Relaxed surfaces of MnNi7As2 (I4/mmm)

Miller indices refer to the conventional cell with roughly a = 3.6 Å, c = 19.1 Å. A slab's termination, or an adsorbate's site, needn't be the most stable one. Unless it was free, the lattice is the bulk crystal's, which may come from another functional.

A (116) slab (16 As, 8 Mn and 56 Ni atoms), relaxed in RPBE:
80
Lattice="5.2206 0 0 0 24.7899 0 0 0 20.5835" pbc="T T F"
As 2.61 3.448 6.995
As 2.61 15.843 6.995
As 2.61 11.741 7.093
As 2.61 24.136 7.093
Ni 1.399 1.422 7.346
Ni 3.822 1.422 7.346
Ni 1.275 5.406 7.262
Ni 3.945 5.406 7.262
Mn 2.61 7.542 7.332
Ni 1.399 13.817 7.346
Ni 3.822 13.817 7.346
Ni 1.275 17.801 7.262
Ni 3.945 17.801 7.262
Mn 2.61 19.937 7.332
Ni 0 7.554 7.441
Ni 0 19.949 7.441
Ni 1.346 9.752 7.565
Ni 3.874 9.752 7.565
Ni 1.346 22.147 7.565
Ni 3.874 22.147 7.565
Ni 1.314 3.588 9.041
Ni 3.907 3.588 9.041
Ni 1.314 15.983 9.041
Ni 3.907 15.983 9.041
As 0 1.599 9.15
As 0 13.994 9.15
Ni 1.321 11.966 9.154
Ni 3.899 11.966 9.154
Ni 1.321 24.361 9.154
Ni 3.899 24.361 9.154
Mn 0 5.823 9.371
Ni 2.61 5.831 9.355
As 0 10.016 9.449
Mn 0 18.218 9.371
Ni 2.61 18.226 9.355
As 0 22.411 9.449
Ni 1.305 8.034 9.519
Ni 3.916 8.034 9.519
Ni 1.305 20.429 9.519
Ni 3.916 20.429 9.519
Ni 1.305 1.914 11.065
Ni 3.915 1.914 11.065
As 2.61 12.327 11.135
Ni 1.305 14.309 11.065
Ni 3.915 14.309 11.065
As 2.61 24.722 11.135
Ni 0 4.116 11.228
Mn 2.61 4.125 11.213
Ni 0 16.511 11.228
Mn 2.61 16.52 11.213
As 2.61 8.349 11.434
Ni 1.289 10.376 11.429
Ni 3.931 10.376 11.429
As 2.61 20.744 11.434
Ni 1.289 22.771 11.429
Ni 3.931 22.771 11.429
Ni 1.297 6.36 11.543
Ni 3.924 6.36 11.543
Ni 1.297 18.755 11.543
Ni 3.924 18.755 11.543
Ni 1.264 0.196 13.018
Ni 3.956 0.196 13.018
Ni 1.264 12.591 13.018
Ni 3.956 12.591 13.018
Ni 2.61 2.394 13.142
Ni 2.61 14.789 13.142
Ni 1.211 8.526 13.238
Ni 4.009 8.526 13.238
Ni 1.211 20.921 13.238
Ni 4.009 20.921 13.238
Mn 0 2.406 13.252
Ni 1.335 4.542 13.321
Ni 3.885 4.542 13.321
Mn 0 14.801 13.252
Ni 1.335 16.937 13.321
Ni 3.885 16.937 13.321
As 0 10.602 13.491
As 0 22.997 13.491
As 0 6.499 13.588
As 0 18.894 13.588

A (116) slab with H added as an adsorbate (16 As, 1 H, 8 Mn and 56 Ni atoms, net moment 0.5 μB), relaxed in RPBE with the first 40 atoms held:
81
Lattice="5.2206 0 0 0 24.7899 0 0 0 20.5835" pbc="T T F"
As 2.61 3.448 5.745
As 2.61 15.843 5.745
As 2.61 11.741 5.843
As 2.61 24.136 5.843
Ni 1.275 5.406 6.012
Ni 3.945 5.406 6.012
Ni 1.275 17.801 6.012
Ni 3.945 17.801 6.012
Ni 1.399 1.422 6.096
Ni 3.822 1.422 6.096
Mn 2.61 7.542 6.082
Ni 1.399 13.817 6.096
Ni 3.822 13.817 6.096
Mn 2.61 19.937 6.082
Ni 0 7.554 6.191
Ni 0 19.949 6.191
Ni 1.346 9.752 6.315
Ni 3.874 9.752 6.315
Ni 1.346 22.147 6.315
Ni 3.874 22.147 6.315
Ni 1.314 3.588 7.791
Ni 3.907 3.588 7.791
Ni 1.314 15.983 7.791
Ni 3.907 15.983 7.791
As 0 1.599 7.9
Ni 1.321 11.966 7.904
Ni 3.899 11.966 7.904
As 0 13.994 7.9
Ni 1.321 24.361 7.904
Ni 3.899 24.361 7.904
Mn 0 5.823 8.121
Ni 2.61 5.831 8.105
Mn 0 18.218 8.121
Ni 2.61 18.226 8.105
As 0 10.016 8.199
As 0 22.411 8.199
Ni 1.305 8.034 8.269
Ni 3.916 8.034 8.269
Ni 1.305 20.429 8.269
Ni 3.916 20.429 8.269
Ni 1.307 1.913 9.812
Ni 3.914 1.913 9.812
Ni 1.307 14.305 9.819
Ni 3.913 14.305 9.819
As 2.61 12.32 9.878
As 2.61 24.718 9.883
Ni 0 4.115 9.978
Mn 2.61 4.123 9.962
Ni 0 16.509 9.977
Mn 2.61 16.519 9.959
As 2.61 8.343 10.185
Ni 1.29 10.368 10.184
Ni 3.931 10.368 10.184
As 2.61 20.737 10.183
Ni 1.29 22.767 10.182
Ni 3.931 22.767 10.182
Ni 1.296 6.357 10.292
Ni 3.925 6.357 10.292
Ni 1.295 18.748 10.293
Ni 3.925 18.748 10.293
Ni 1.263 0.189 11.766
Ni 3.958 0.189 11.766
Ni 1.266 12.583 11.759
Ni 3.955 12.583 11.759
Ni 2.61 2.389 11.892
Ni 2.61 14.797 11.929
Mn 0 2.403 12
Ni 1.211 8.519 11.99
Ni 4.009 8.519 11.99
Mn 0 14.791 11.99
Ni 1.211 20.915 11.985
Ni 4.01 20.915 11.985
Ni 1.336 4.537 12.071
Ni 3.885 4.537 12.071
Ni 1.337 16.946 12.1
Ni 3.884 16.946 12.1
As 0 10.596 12.239
As 0 22.989 12.24
As 0 6.493 12.339
As 0 18.889 12.341
H 2.61 16.167 12.958

A (116) slab with H added as an adsorbate (16 As, 1 H, 8 Mn and 56 Ni atoms, net moment 0.2 μB), relaxed in RPBE with the first 40 atoms held:
81
Lattice="5.2206 0 0 0 24.7899 0 0 0 20.5835" pbc="T T F"
As 2.61 3.448 5.745
As 2.61 15.843 5.745
As 2.61 11.741 5.843
As 2.61 24.136 5.843
Ni 1.275 5.406 6.012
Ni 3.945 5.406 6.012
Ni 1.275 17.801 6.012
Ni 3.945 17.801 6.012
Ni 1.399 1.422 6.096
Ni 3.822 1.422 6.096
Mn 2.61 7.542 6.082
Ni 1.399 13.817 6.096
Ni 3.822 13.817 6.096
Mn 2.61 19.937 6.082
Ni 0 7.554 6.191
Ni 0 19.949 6.191
Ni 1.346 9.752 6.315
Ni 3.874 9.752 6.315
Ni 1.346 22.147 6.315
Ni 3.874 22.147 6.315
Ni 1.314 3.588 7.791
Ni 3.907 3.588 7.791
Ni 1.314 15.983 7.791
Ni 3.907 15.983 7.791
As 0 1.599 7.9
Ni 1.321 11.966 7.904
Ni 3.899 11.966 7.904
As 0 13.994 7.9
Ni 1.321 24.361 7.904
Ni 3.899 24.361 7.904
Mn 0 5.823 8.121
Ni 2.61 5.831 8.105
Mn 0 18.218 8.121
Ni 2.61 18.226 8.105
As 0 10.016 8.199
As 0 22.411 8.199
Ni 1.305 8.034 8.269
Ni 3.916 8.034 8.269
Ni 1.305 20.429 8.269
Ni 3.916 20.429 8.269
Ni 1.309 1.907 9.81
Ni 3.915 1.907 9.811
Ni 1.307 14.301 9.813
Ni 3.921 14.302 9.815
As 2.613 12.33 9.879
As 2.611 24.711 9.884
Ni 0.002 4.111 9.977
Mn 2.613 4.12 9.961
Ni 0.003 16.501 9.976
Mn 2.614 16.507 9.964
As 2.613 8.351 10.18
Ni 1.291 10.388 10.19
Ni 3.935 10.389 10.192
As 2.611 20.732 10.185
Ni 1.29 22.759 10.184
Ni 3.932 22.759 10.185
Ni 1.3 6.356 10.291
Ni 3.925 6.356 10.292
Ni 1.298 18.746 10.29
Ni 3.925 18.746 10.291
Ni 1.264 0.182 11.766
Ni 3.961 0.182 11.765
Ni 1.286 12.557 11.829
Ni 3.949 12.557 11.826
Ni 2.613 2.382 11.89
Ni 2.616 14.773 11.941
Mn 0.003 2.395 11.998
Ni 1.213 8.513 11.981
Ni 4.016 8.513 11.98
Mn 0.007 14.788 12.004
Ni 1.213 20.906 11.989
Ni 4.012 20.905 11.989
Ni 1.339 4.529 12.069
Ni 3.887 4.53 12.069
Ni 1.34 16.921 12.064
Ni 3.891 16.919 12.065
As 0.002 22.982 12.242
As 0.004 6.483 12.335
As 0.005 10.58 12.261
As 0.003 18.879 12.333
H 2.618 13.224 12.699

A (116) slab with H added as an adsorbate (16 As, 1 H, 8 Mn and 56 Ni atoms, net moment 0.3 μB), relaxed in RPBE with the first 40 atoms held:
81
Lattice="5.2206 0 0 0 24.7899 0 0 0 20.5835" pbc="T T F"
As 2.61 3.448 5.745
As 2.61 15.843 5.745
As 2.61 11.741 5.843
As 2.61 24.136 5.843
Ni 1.275 5.406 6.012
Ni 3.945 5.406 6.012
Ni 1.275 17.801 6.012
Ni 3.945 17.801 6.012
Ni 1.399 1.422 6.096
Ni 3.822 1.422 6.096
Mn 2.61 7.542 6.082
Ni 1.399 13.817 6.096
Ni 3.822 13.817 6.096
Mn 2.61 19.937 6.082
Ni 0 7.554 6.191
Ni 0 19.949 6.191
Ni 1.346 9.752 6.315
Ni 3.874 9.752 6.315
Ni 1.346 22.147 6.315
Ni 3.874 22.147 6.315
Ni 1.314 3.588 7.791
Ni 3.907 3.588 7.791
Ni 1.314 15.983 7.791
Ni 3.907 15.983 7.791
As 0 1.599 7.9
Ni 1.321 11.966 7.904
Ni 3.899 11.966 7.904
As 0 13.994 7.9
Ni 1.321 24.361 7.904
Ni 3.899 24.361 7.904
Mn 0 5.823 8.121
Ni 2.61 5.831 8.105
Mn 0 18.218 8.121
Ni 2.61 18.226 8.105
As 0 10.016 8.199
As 0 22.411 8.199
Ni 1.305 8.034 8.269
Ni 3.916 8.034 8.269
Ni 1.305 20.429 8.269
Ni 3.916 20.429 8.269
Ni 1.306 1.91 9.813
Ni 3.914 1.912 9.813
Ni 1.316 14.301 9.808
Ni 3.926 14.3 9.843
As 2.613 12.315 9.88
As 2.611 24.717 9.883
Ni 0 4.113 9.978
Mn 2.61 4.121 9.962
Ni 0.007 16.505 9.97
Mn 2.62 16.512 9.959
As 2.611 8.338 10.185
Ni 1.29 10.36 10.181
Ni 3.931 10.365 10.185
As 2.61 20.738 10.182
Ni 1.289 22.766 10.183
Ni 3.93 22.766 10.182
Ni 1.295 6.354 10.293
Ni 3.924 6.353 10.293
Ni 1.306 18.737 10.302
Ni 3.928 18.75 10.288
Ni 1.264 0.187 11.767
Ni 3.958 0.188 11.766
Ni 1.262 12.561 11.753
Ni 3.956 12.583 11.765
Ni 2.611 2.386 11.892
Ni 2.626 14.786 11.925
Mn 0 2.399 12.001
Ni 1.212 8.512 11.992
Ni 4.012 8.511 11.989
Mn 0.015 14.789 12.01
Ni 1.22 20.921 11.992
Ni 4.017 20.914 11.982
Ni 1.336 4.533 12.071
Ni 3.885 4.533 12.07
Ni 1.336 16.946 12.095
Ni 3.893 16.945 12.063
As 5.217 10.589 12.242
As 0 22.991 12.242
As 0.001 6.486 12.34
As 0.008 18.894 12.331
H 1.572 15.558 12.979

A (116) slab with N added as an adsorbate (16 As, 8 Mn, 1 N and 56 Ni atoms, net moment 1.8 μB), relaxed in RPBE with the first 40 atoms held:
81
Lattice="5.2206 0 0 0 24.7899 0 0 0 20.5835" pbc="T T F"
As 2.61 3.448 5.745
As 2.61 15.843 5.745
As 2.61 11.741 5.843
As 2.61 24.136 5.843
Ni 1.275 5.406 6.012
Ni 3.945 5.406 6.012
Ni 1.275 17.801 6.012
Ni 3.945 17.801 6.012
Ni 1.399 1.422 6.096
Ni 3.822 1.422 6.096
Mn 2.61 7.542 6.082
Ni 1.399 13.817 6.096
Ni 3.822 13.817 6.096
Mn 2.61 19.937 6.082
Ni 0 7.554 6.191
Ni 0 19.949 6.191
Ni 1.346 9.752 6.315
Ni 3.874 9.752 6.315
Ni 1.346 22.147 6.315
Ni 3.874 22.147 6.315
Ni 1.314 3.588 7.791
Ni 3.907 3.588 7.791
Ni 1.314 15.983 7.791
Ni 3.907 15.983 7.791
As 0 1.599 7.9
Ni 1.321 11.966 7.904
Ni 3.899 11.966 7.904
As 0 13.994 7.9
Ni 1.321 24.361 7.904
Ni 3.899 24.361 7.904
Mn 0 5.823 8.121
Ni 2.61 5.831 8.105
Mn 0 18.218 8.121
Ni 2.61 18.226 8.105
As 0 10.016 8.199
As 0 22.411 8.199
Ni 1.305 8.034 8.269
Ni 3.916 8.034 8.269
Ni 1.305 20.429 8.269
Ni 3.916 20.429 8.269
Ni 1.306 1.915 9.812
Ni 3.914 1.915 9.813
Ni 1.291 14.299 9.826
Ni 3.911 14.315 9.846
As 2.609 12.324 9.873
As 2.611 24.722 9.882
Ni 0 4.115 9.978
Mn 2.61 4.123 9.962
Ni 0.002 16.505 9.975
Mn 2.614 16.52 9.957
As 2.608 8.34 10.184
Ni 1.286 10.361 10.184
Ni 3.924 10.369 10.185
As 2.611 20.745 10.182
Ni 1.288 22.773 10.182
Ni 3.933 22.773 10.183
Ni 1.294 6.355 10.293
Ni 3.923 6.355 10.292
Ni 1.315 18.733 10.308
Ni 3.931 18.759 10.279
Ni 1.234 12.528 11.735
Ni 1.264 0.194 11.766
Ni 3.956 0.196 11.767
Ni 3.951 12.578 11.761
Ni 2.61 2.389 11.892
Mn 0 2.404 12.001
Ni 1.21 8.507 11.993
Ni 4.006 8.503 11.989
Ni 2.643 14.747 11.999
Mn 5.204 14.75 12.048
Ni 3.911 16.955 12.041
Ni 1.218 20.939 11.99
Ni 4.009 20.937 11.989
Ni 1.336 4.535 12.071
Ni 3.883 4.535 12.071
As 5.203 10.573 12.242
Ni 1.323 16.929 12.154
As 5.22 23.007 12.247
As 5.22 6.484 12.342
As 0.005 18.917 12.31
N 1.308 15.346 13.044

A (116) slab with N added as an adsorbate (16 As, 8 Mn, 1 N and 56 Ni atoms, net moment 1.6 μB), relaxed in RPBE with the first 40 atoms held:
81
Lattice="5.2206 0 0 0 24.7899 0 0 0 20.5835" pbc="T T F"
As 2.61 3.448 5.745
As 2.61 15.843 5.745
As 2.61 11.741 5.843
As 2.61 24.136 5.843
Ni 1.275 5.406 6.012
Ni 3.945 5.406 6.012
Ni 1.275 17.801 6.012
Ni 3.945 17.801 6.012
Ni 1.399 1.422 6.096
Ni 3.822 1.422 6.096
Mn 2.61 7.542 6.082
Ni 1.399 13.817 6.096
Ni 3.822 13.817 6.096
Mn 2.61 19.937 6.082
Ni 0 7.554 6.191
Ni 0 19.949 6.191
Ni 1.346 9.752 6.315
Ni 3.874 9.752 6.315
Ni 1.346 22.147 6.315
Ni 3.874 22.147 6.315
Ni 1.314 3.588 7.791
Ni 3.907 3.588 7.791
Ni 1.314 15.983 7.791
Ni 3.907 15.983 7.791
As 0 1.599 7.9
Ni 1.321 11.966 7.904
Ni 3.899 11.966 7.904
As 0 13.994 7.9
Ni 1.321 24.361 7.904
Ni 3.899 24.361 7.904
Mn 0 5.823 8.121
Ni 2.61 5.831 8.105
Mn 0 18.218 8.121
Ni 2.61 18.226 8.105
As 0 10.016 8.199
As 0 22.411 8.199
Ni 1.305 8.034 8.269
Ni 3.916 8.034 8.269
Ni 1.305 20.429 8.269
Ni 3.916 20.429 8.269
Ni 1.308 1.906 9.81
Ni 3.914 1.906 9.811
Ni 1.282 14.304 9.847
Ni 3.902 14.295 9.792
As 2.615 12.317 9.885
As 2.611 24.712 9.884
Ni 0.001 4.108 9.976
Mn 2.612 4.116 9.959
Mn 2.601 16.509 9.959
Ni 5.209 16.496 9.978
As 2.622 8.339 10.183
Ni 1.298 10.348 10.185
Ni 3.94 10.397 10.225
As 2.611 20.737 10.183
Ni 1.288 22.763 10.183
Ni 3.932 22.762 10.184
Ni 1.3 6.348 10.291
Ni 3.928 6.347 10.292
Ni 1.297 18.748 10.291
Ni 3.921 18.748 10.288
Ni 1.206 12.529 11.699
Ni 1.263 0.18 11.766
Ni 3.96 0.181 11.766
Ni 2.611 2.375 11.89
Ni 3.929 12.532 11.896
Mn 0.001 2.389 11.998
Ni 1.234 8.471 12
Ni 4.022 8.478 11.991
Mn 0.002 14.828 12.011
Ni 2.564 14.761 11.982
Ni 1.213 20.915 11.989
Ni 4.01 20.913 11.989
Ni 1.341 4.518 12.068
Ni 3.884 4.518 12.069
Ni 1.32 16.921 12.059
Ni 3.878 16.959 12.059
As 0 22.985 12.245
As 0.006 6.459 12.343
As 0.023 10.523 12.257
As 0.004 18.891 12.335
N 3.931 14.054 12.911
